Relaxed structures: amorphous Hf51Zr28Al11Si10 oxide

A learned potential made each cell by melting and quenching, and DFT then relaxed it at 0 K.

A cell of the glass, with its volume free (Al4Hf17O66Si3Zr10), relaxed in r2SCAN+rVV10:
100
Lattice="10.7864 0 0 0 10.7864 0 0 0 10.7864" pbc="T T T"
O 3.286 10.636 0.023
Zr 0.674 7.825 0.23
O 8.841 10.393 0.184
Si 10.381 0.029 0.449
O 1.757 3.587 0.376
O 3.896 5.674 0.762
Hf 4.434 1.118 0.889
O 2.587 8.108 0.99
Zr 8.15 4.317 1.095
O 10.276 4.308 1.098
O 5.184 7.992 1.126
O 10.408 1.436 1.179
O 6.308 0.122 1.283
O 0.242 9.64 1.406
Hf 3.485 3.886 1.595
O 6.457 5.474 1.712
O 2.63 1.873 2.079
O 0.4 7.154 2.201
Zr 0.648 2.658 2.266
O 5.153 2.736 2.344
O 8.001 2.772 2.338
Zr 3.561 6.986 2.399
O 1.641 4.642 2.638
O 8.855 5.724 2.605
Hf 5.831 9.308 2.608
O 4.472 0.164 2.907
Al 10.572 5.488 2.898
Zr 6.662 1.592 3.044
Al 0.569 8.837 2.974
Al 7.295 6.26 3.133
O 4.033 5.064 3.269
O 7.224 8.011 3.399
O 10.361 3.658 3.671
O 4.508 8.298 3.703
O 7.137 10.473 3.697
O 1.959 9.583 3.788
Hf 2.769 0.844 3.927
O 0.783 1.411 4.004
O 2.447 6.934 4.114
O 10.042 8.813 4.13
O 6.697 5.231 4.418
O 3.261 2.762 4.568
Hf 2.012 4.861 4.646
O 0.202 5.933 4.637
Zr 4.987 3.987 4.79
O 6.175 2.194 4.943
Hf 8.23 9.317 4.954
Hf 10.145 2.377 5.334
Hf 3.158 8.444 5.292
O 8.678 0.818 5.378
O 8.459 7.14 5.636
O 3.46 10.571 5.656
O 3.575 5.132 5.789
Hf 10.475 7.5 5.772
O 1.051 3.636 6.003
O 8.696 3.583 6.046
Hf 7.589 5.33 6.298
O 6.702 9.818 6.374
Hf 6.978 1.152 6.521
O 4.509 7.524 6.531
O 1.612 7.907 6.5
O 9.7 9.327 6.604
O 5.759 4.56 6.654
Si 3.632 0.29 7.235
O 5.019 1.158 7.346
O 10.452 1.969 7.339
O 2.352 1.172 7.647
Hf 4.248 5.618 7.694
O 6.868 6.817 7.704
O 10.446 6.791 7.669
O 6.99 2.691 7.827
Zr 1.615 3.058 7.805
Hf 5.839 8.547 7.793
O 3.612 3.488 7.959
O 3.852 9.67 8.027
O 8.627 5.028 8.095
O 2.254 5.538 8.062
Al 1.364 7.016 8.083
O 8.225 0.699 8.411
Hf 8.942 3.067 8.361
Zr 9.692 10.049 8.461
O 7.839 8.968 8.705
Hf 5.242 2.867 8.89
Zr 8.654 6.956 8.858
O 4.571 7.182 9.146
O 0.101 3.632 9.211
O 5.497 4.827 9.322
O 1.866 8.168 9.307
O 9.989 8.329 9.719
O 5.653 9.305 9.718
O 0.27 0.046 9.762
O 5.715 1.244 9.968
Hf 3.623 8.864 10.085
Zr 7.1 10.624 10.068
O 8.232 3.235 10.229
O 0.546 5.976 10.265
O 7.782 6.241 10.493
Si 0.51 4.406 10.583
O 4.202 2.933 10.747
Hf 5.706 6.265 10.716

A cell of the glass, with its volume free (Al4Hf17O66Si4Zr9), relaxed in r2SCAN+rVV10:
100
Lattice="10.6663 0 0 0 10.6663 0 0 0 10.6663" pbc="T T T"
O 6.697 4.099 0.033
O 7.545 1.576 0.346
Zr 8.666 3.336 0.316
Zr 2.653 2.159 0.574
O 0.753 6.613 0.587
O 2.551 9.383 0.974
O 10.234 9.984 0.962
O 5.371 10.076 0.996
O 10.383 4.061 1.094
O 3.898 6.392 1.206
O 6.524 6.734 1.207
Zr 5.872 1.198 1.575
Zr 9.61 6.028 1.599
Hf 6.997 8.707 1.622
O 1.326 1.386 1.942
O 2.29 3.839 1.916
Hf 2.172 6.083 2.064
O 9.39 1.94 2.231
O 8.172 4.712 2.198
Hf 1.094 9.965 2.177
O 4.081 1.898 2.281
O 7.645 10.486 2.386
O 8.672 7.664 2.456
Hf 0.336 3.154 2.798
Hf 5.173 6.284 2.79
O 1.777 7.838 2.945
O 5.564 8.297 3.016
O 5.581 4.257 3.09
O 0.416 5.365 3.141
Si 8.41 1.026 3.152
O 7.036 2 3.234
Hf 3.686 3.474 3.528
O 3.406 5.549 3.643
Hf 7.517 3.858 3.826
O 10.486 9.325 3.763
Al 9.156 8.243 4.06
O 2.1 10.309 4.147
O 9.54 3.747 4.324
O 1.569 3.333 4.513
O 4.918 10.458 4.484
O 9.011 0.781 4.591
O 5.894 6.58 4.767
Hf 1.259 8.265 4.816
O 7.764 8.972 4.754
O 10.13 7.048 4.957
Si 3.439 10.215 5.011
Hf 5.872 8.656 5.06
O 3.844 2.422 5.176
Hf 0.274 5.105 5.328
O 3.42 8.564 5.397
O 6.865 4.443 5.622
O 1.764 6.589 5.934
Al 2.321 2.613 6.124
O 6.808 1.794 6.156
Hf 8.25 0.287 6.386
Al 5.91 5.835 6.421
O 3.295 0.191 6.524
O 6.37 10.058 6.629
O 0.881 9.186 6.728
O 9.487 4.808 6.757
O 1.497 4.09 6.911
O 4.217 5.434 6.915
O 5.507 7.66 6.97
O 8.912 9.019 7.047
O 9.23 2.051 7.068
Zr 3.356 7.319 7.134
Zr 5.109 1.196 7.168
O 1.174 1.625 7.158
Hf 7.668 3.365 7.163
O 3.629 2.584 7.61
Si 10.318 8.881 7.772
O 6.915 5.287 7.921
Hf 1.856 10.651 8.084
Zr 10.648 3.055 8.301
Hf 3.04 4.372 8.323
O 6.153 2.651 8.431
O 7.981 0.179 8.491
Hf 8.954 5.857 8.475
O 10.462 7.442 8.536
O 2.907 8.896 8.469
Zr 6.713 9.146 8.522
O 2.503 6.327 8.781
O 5.117 10.565 8.8
O 8.677 3.758 8.935
O 7.611 7.354 8.875
O 10.632 10.08 8.854
O 0.126 5.009 9.04
O 4.704 4.678 9.513
Al 0.947 6.453 9.528
O 2 3.307 9.708
O 5.242 7.935 9.726
O 2.624 0.595 9.82
Si 5.6 3.328 9.801
O 10.067 1.964 9.971
Hf 6.281 6.193 9.977
Zr 3.906 9.464 10.24
Hf 9.059 0.182 10.262
O 8.633 5.762 10.507
O 7.661 9.324 10.496
O 4.776 2.228 10.643

A cell of the glass, with its volume free (Al4Hf18O68Si3Zr10), relaxed in r2SCAN+rVV10:
103
Lattice="10.8535 0 0 0 10.8535 0 0 0 10.8535" pbc="T T T"
Si 6.336 2.536 0.099
Hf 9.033 4.561 0.051
Hf 4.197 7.974 0.091
O 5.385 4.159 0.168
O 2.109 0.711 0.433
O 1.795 3.137 0.427
O 5.601 9.729 0.383
O 10.814 5.365 0.648
Hf 4.138 0.189 0.952
O 5.231 1.837 1.065
O 7.459 3.354 1.062
Al 7.343 7.513 1.237
O 7.98 5.873 1.325
O 5.621 6.955 1.272
O 3.165 9.242 1.326
Si 1.468 1.868 1.417
O 10.724 7.8 1.423
Al 1.605 8.314 1.525
Zr 8.901 1.43 1.597
O 8.96 10.341 1.654
Hf 6.17 4.965 1.872
O 0.016 1.602 2.003
O 2.109 6.824 2.393
Zr 0.236 5.804 2.613
O 2.522 1.751 2.691
O 4.306 4.865 2.732
O 7.702 8.273 2.759
Hf 9.879 9.026 2.806
O 1.019 9.584 2.788
O 9.767 4.254 2.866
O 4.487 0.085 3.144
O 8.097 1.791 3.323
Zr 3.379 3.325 3.642
O 6.896 4.461 3.748
O 1.767 4.708 3.742
O 10.166 7.154 3.78
Hf 3.447 6.577 3.878
Hf 2.588 10.297 3.935
O 3.325 8.512 4.038
Hf 8.698 3.378 4.253
O 5.469 6.865 4.279
Al 6.817 8.038 4.264
O 4.804 2.397 4.767
O 9.397 9.374 4.834
Hf 5.437 0.422 4.916
O 1.27 0.247 5.202
O 6.626 9.565 5.16
O 7.732 6.907 5.277
O 2.292 2.834 5.427
O 2.107 6.727 5.409
O 3.901 4.832 5.467
O 10.108 2.672 5.578
Zr 6.259 5.341 5.563
O 10.594 5.392 5.604
O 7.35 1.186 5.676
Zr 9.706 7.351 5.741
O 3.801 10.532 5.733
Hf 1.626 4.768 5.847
O 7.891 4.048 6.084
Hf 8.329 10.329 6.241
Hf 0.707 1.56 6.508
Hf 3.934 2.793 6.725
O 0.632 8.254 6.724
Si 2.07 7.475 6.854
O 5.167 1.193 7.103
O 5.676 3.868 7.112
O 3.536 8.146 7.064
O 10.042 0.248 7.178
Zr 9.759 4.31 7.248
O 0.869 3.641 7.343
O 9.055 6.203 7.344
Hf 6.974 2.255 7.355
O 8.88 8.698 7.358
O 2.604 1.442 7.534
O 6.033 6.375 7.49
O 1.789 6.192 7.853
Hf 3.577 10.452 7.887
O 8.764 2.765 8.111
O 7.602 0.387 8.203
Al 4.926 7.709 8.161
O 6.468 8.705 8.406
Zr 10.718 9.399 8.394
O 1.747 9.931 8.396
Zr 7.862 7.151 8.613
O 3.62 3.599 8.674
O 0.541 1.54 8.918
Hf 5.428 4.719 9.058
O 10.181 4.841 9.215
O 4.174 9.01 9.238
Hf 9.471 1.332 9.255
O 6.305 2.744 9.314
O 10.378 7.615 9.313
O 7.493 5.321 9.538
O 4.578 6.515 9.511
Hf 2.399 2.091 9.585
O 3.934 0.731 9.655
Zr 0.789 6.249 9.794
O 9.413 10.237 9.781
Zr 7.23 10.034 9.941
O 7.813 8.128 10.521
O 2.175 7.437 10.749
O 7.44 1.108 10.803
O 9.598 2.615 10.786

A cell of the glass, with its volume free (Al4Hf18O66Si3Zr9), relaxed in r2SCAN+rVV10:
100
Lattice="10.7831 0 0 0 10.7831 0 0 0 10.7831" pbc="T T T"
O 5.312 8.294 0.013
O 2.215 7.642 0.154
O 3.046 3.617 0.262
O 1.321 10.547 0.27
O 6.913 0.322 0.404
Hf 1.773 5.347 0.547
O 7.607 6.745 0.501
Si 6.853 8.155 0.481
O 3.652 0.431 0.6
O 9.892 9.221 0.639
Si 8.366 10.229 0.555
O 7.657 3.728 0.908
Al 4.601 4.12 0.958
Zr 3.017 9.242 1.133
O 10.765 6.316 1.335
O 0.959 1.842 1.671
O 5.1 2.633 1.687
O 3.886 5.541 1.727
O 7.433 9.103 1.692
Hf 0.107 0.023 1.945
O 8.89 0.267 1.985
O 1.368 9.277 2.43
O 1.543 4.532 2.483
O 4.209 8.853 2.553
Hf 8.059 3.575 2.828
O 9.996 3.553 2.971
O 8.342 5.628 3.212
Zr 10.495 5.621 3.245
O 7.039 1.809 3.289
Zr 7.341 10.541 3.42
O 3.012 1.831 3.61
Hf 1.203 2.659 3.609
Hf 4.944 2.103 3.677
Zr 3.379 5.501 3.676
O 9.877 7.673 3.733
O 0.31 0.657 3.844
O 1.568 6.591 4.002
O 5.004 4.15 4.139
O 6.556 8.59 4.132
Hf 0.947 8.453 4.188
O 5.358 0.058 4.35
Al 4.615 8.916 4.287
Hf 7.97 7.249 4.522
O 2.799 9.208 4.725
O 2.343 4.123 4.805
O 4.263 7.009 4.759
O 8.636 10.538 4.815
O 7.81 3.769 4.91
O 10.304 5.283 5.336
O 0.067 2.732 5.399
O 6.627 6.177 5.661
Hf 10.297 0.619 5.756
O 0.475 9.432 5.849
O 5.569 2.2 5.883
Hf 6.147 4.156 5.967
O 4.782 9.147 6.203
Hf 9.218 3.8 6.318
Zr 1.31 4.847 6.332
O 8.676 7.876 6.257
Hf 2.393 9.888 6.548
Zr 5.527 0.265 6.589
O 1.374 0.849 6.57
O 8.93 1.864 6.727
Hf 5.08 7.09 6.658
O 1.907 6.614 6.94
O 3.637 0.65 7.052
O 4.758 5.091 7.256
O 2.399 3.485 7.515
O 7.53 4.2 7.508
O 7.279 10.611 7.545
Al 2.371 1.727 7.783
O 10.629 4.395 7.771
Hf 8.371 8.862 7.845
O 9.769 10.545 7.778
O 6.494 7.919 8.014
O 3.95 7.747 8.32
O 1.783 9.329 8.436
Hf 8.425 1.317 8.569
Hf 3.864 4.118 8.832
Zr 1.947 7.3 8.835
O 5.134 10.404 8.948
O 10.092 8.25 8.961
O 1.164 1.268 9.07
Al 5.248 8.67 9.065
O 3.679 2.075 9.203
O 6.674 2.193 9.17
O 9.241 3.03 9.322
Si 10.35 4.395 9.392
Hf 0.16 10.126 9.437
O 2.904 5.606 9.552
O 9.013 5.379 9.711
O 0.459 6.043 9.687
Hf 7.419 4.084 9.797
O 7.782 8.983 10.089
O 9.259 0.4 10.201
O 5.426 4.433 10.174
Zr 5.32 1.041 10.362
O 0.665 3.766 10.447
Zr 9.612 7.16 10.707
Hf 2.075 1.796 10.78

A cell of the glass, with its volume free (Al2Hf17O65Si4Zr10), relaxed in r2SCAN+rVV10:
98
Lattice="10.5809 0 0 0 10.5809 0 0 0 10.5809" pbc="T T T"
O 3.754 9.375 0.184
O 9.606 0.029 0.307
O 0.074 2.533 0.345
O 2.069 0.793 0.521
Hf 0.572 6.772 0.544
O 9.394 7.775 0.465
O 9.931 5.077 0.785
O 4.603 1.376 1.09
O 6.741 4.072 1.095
O 6.946 10.472 1.08
O 1.037 8.723 1.34
Hf 5.77 6.009 1.375
Zr 6.437 1.994 1.462
Si 6.715 8.915 1.528
Hf 9.785 9.457 1.903
Zr 2.708 9.807 1.883
Hf 1.17 2.175 1.961
O 8.453 2.277 1.96
O 5.554 7.979 2.143
O 2.683 3.348 2.239
Hf 8.689 4.31 2.225
O 1.313 6.268 2.308
O 7.56 6.123 2.383
O 7.984 8.695 2.547
O 4.478 5.266 2.665
O 1.572 0.562 3.112
O 10.415 3.108 3.234
O 6.69 0.964 3.278
Si 3.607 4.075 3.346
O 9.735 0.255 3.435
O 4.11 10.248 3.364
O 10.246 7.998 3.521
O 2.369 8.391 3.521
Si 1.159 7.273 3.564
O 7.438 3.683 3.73
O 4.778 3.058 3.946
O 9.556 5.42 3.86
Hf 8.372 7.074 3.947
Hf 8.419 1.81 4.015
Hf 5.124 1.057 4.47
O 2.602 4.457 4.592
Al 3.602 9.158 4.699
Hf 0.276 4.253 4.928
O 1.216 6.428 4.949
Hf 0.621 0.41 5.072
O 7.195 5.956 5.272
O 7.528 8.448 5.327
Hf 6.335 4.043 5.364
O 3.959 7.606 5.43
O 6.824 1.945 5.513
O 1.193 2.35 5.513
O 9.163 3.249 5.62
O 5.161 9.888 5.64
O 2.407 10.093 5.592
O 9.173 0.717 5.811
O 4.884 5.345 5.806
Zr 2.936 5.923 6.127
O 4.241 1.753 6.248
Zr 5.862 7.266 6.175
O 0.042 9.281 6.171
Hf 8.675 9.418 6.676
O 0.264 4.956 6.89
O 9.22 7.233 7.089
Zr 8.345 2.239 7.168
Zr 2.467 2.323 7.216
O 6.695 3.643 7.359
O 1.483 7.162 7.431
Zr 5.079 0.282 7.468
O 7.2 0.35 7.537
O 1.199 0.66 7.472
O 2.905 4.358 7.477
Si 0.001 6.44 7.478
Hf 1.768 9.243 7.46
O 3.797 9.236 7.905
O 4.2 6.667 7.961
O 6.519 7.906 7.962
O 9.324 1.176 8.624
O 3.634 1.283 8.687
O 8.838 3.753 8.725
O 8.74 9.183 8.681
O 1.252 2.745 8.801
O 10.2 6.238 9.093
Hf 3.528 5.252 9.242
Zr 8.333 7.311 9.326
O 1.059 9.433 9.254
Zr 6.816 3.956 9.413
Hf 4.904 8.24 9.355
O 5.576 10.33 9.409
Hf 0.527 0.801 9.537
Hf 0.013 4.071 9.624
Zr 7.778 0.112 9.695
O 4.827 3.928 9.695
O 7.026 5.885 9.933
O 7.03 2.003 10.017
O 1.718 5.365 10.101
Al 3.992 0.556 10.264
O 4.387 6.642 10.548
O 6.811 8.32 10.546

A cell of the glass, with its volume free (Al4Hf17O66Si4Zr9), relaxed in r2SCAN+rVV10:
100
Lattice="10.6906 0 0 0 10.6906 0 0 0 10.6906" pbc="T T T"
O 10.57 3.825 0.014
O 8.048 4.356 0.102
O 5.017 9.825 0.171
O 6.17 6.918 0.401
Hf 3.363 2.896 0.476
O 7.586 9.293 0.526
O 2.2 9.254 0.567
O 1.593 1.87 0.768
Hf 8.859 2.743 1.047
O 9.129 6.732 1.047
Zr 4.371 5.897 1.168
Hf 5.857 0.507 1.514
O 2.897 4.317 1.831
O 3.119 7.071 2.016
Zr 7.852 7.828 1.985
O 4.649 2.034 2.082
O 7.258 2.149 2.237
O 9.812 1.121 2.309
Al 0.884 1.372 2.292
O 5.621 5.013 2.427
O 9.618 3.813 2.482
Zr 2.629 8.818 2.696
O 4.415 9.859 2.673
O 9.313 9.151 2.965
O 6.989 10.391 3.024
O 1.573 10.64 3.117
Al 8.74 0.147 3.35
Zr 6.004 3.329 3.26
Si 2.181 4.076 3.312
O 6.408 7.675 3.343
O 1.724 2.495 3.445
O 0.974 5.147 3.524
O 9.133 6.753 3.676
O 0.919 7.882 3.736
Si 10.025 8.078 4.011
Hf 9.625 4.804 4.127
Hf 5.545 9.177 4.234
O 7.676 4.128 4.285
O 3.218 4.738 4.386
O 3.366 7.997 4.532
Hf 2.2 0.593 4.954
Zr 2.138 6.353 4.984
O 9.095 0.421 5.068
O 5.724 2.669 5.18
O 4.037 10.379 5.255
O 10.499 3.417 5.39
O 9.618 8.546 5.502
O 3.229 2.063 5.714
O 6.581 10.295 5.665
O 0.213 6.058 5.826
O 1.631 9.499 6.029
O 5.854 5.583 6.113
O 5.256 8.149 6.146
Hf 7.038 3.982 6.236
O 0.932 1.146 6.405
Hf 5.077 1.148 6.39
Zr 9.604 1.931 6.429
O 8.858 4.881 6.577
O 7.651 7.594 6.566
Hf 8.241 9.688 6.579
O 7.725 2.168 6.811
Si 6.151 6.976 6.794
Zr 3.429 8.811 6.788
Al 0.15 4.435 6.904
O 1.992 4.364 7.011
O 2.678 6.884 7.042
Hf 9.487 6.855 7.181
O 3.302 0.151 7.622
Hf 2.391 2.415 7.567
Hf 0.687 10.179 7.702
O 9.446 0.275 7.801
O 4.398 2.634 7.807
O 10.124 8.563 7.89
O 0.035 2.927 8.004
O 5.963 0.647 8.104
O 6.662 3.948 8.322
O 0.141 5.613 8.351
O 5.951 6.838 8.408
O 7.561 9.37 8.57
Hf 2.224 5.664 8.673
O 4.375 8.84 8.673
O 1.841 8.941 8.861
O 1.486 0.983 9.024
O 8.434 6.275 8.996
Hf 5.87 2.256 9.19
O 2.281 3.546 9.474
Hf 6.697 5.329 9.711
Zr 6.105 8.543 9.718
Hf 3.372 10.295 9.67
Al 0.558 2.408 9.831
O 3.653 6.033 9.947
Zr 8.736 10.461 9.916
O 4.244 1.38 10.202
O 9.714 1.507 10.281
Hf 9.856 5.618 10.313
O 0.947 6.908 10.296
Si 1.063 8.525 10.293
O 10.398 9.401 10.401
O 7.112 1.205 10.578
O 5.138 3.939 10.554
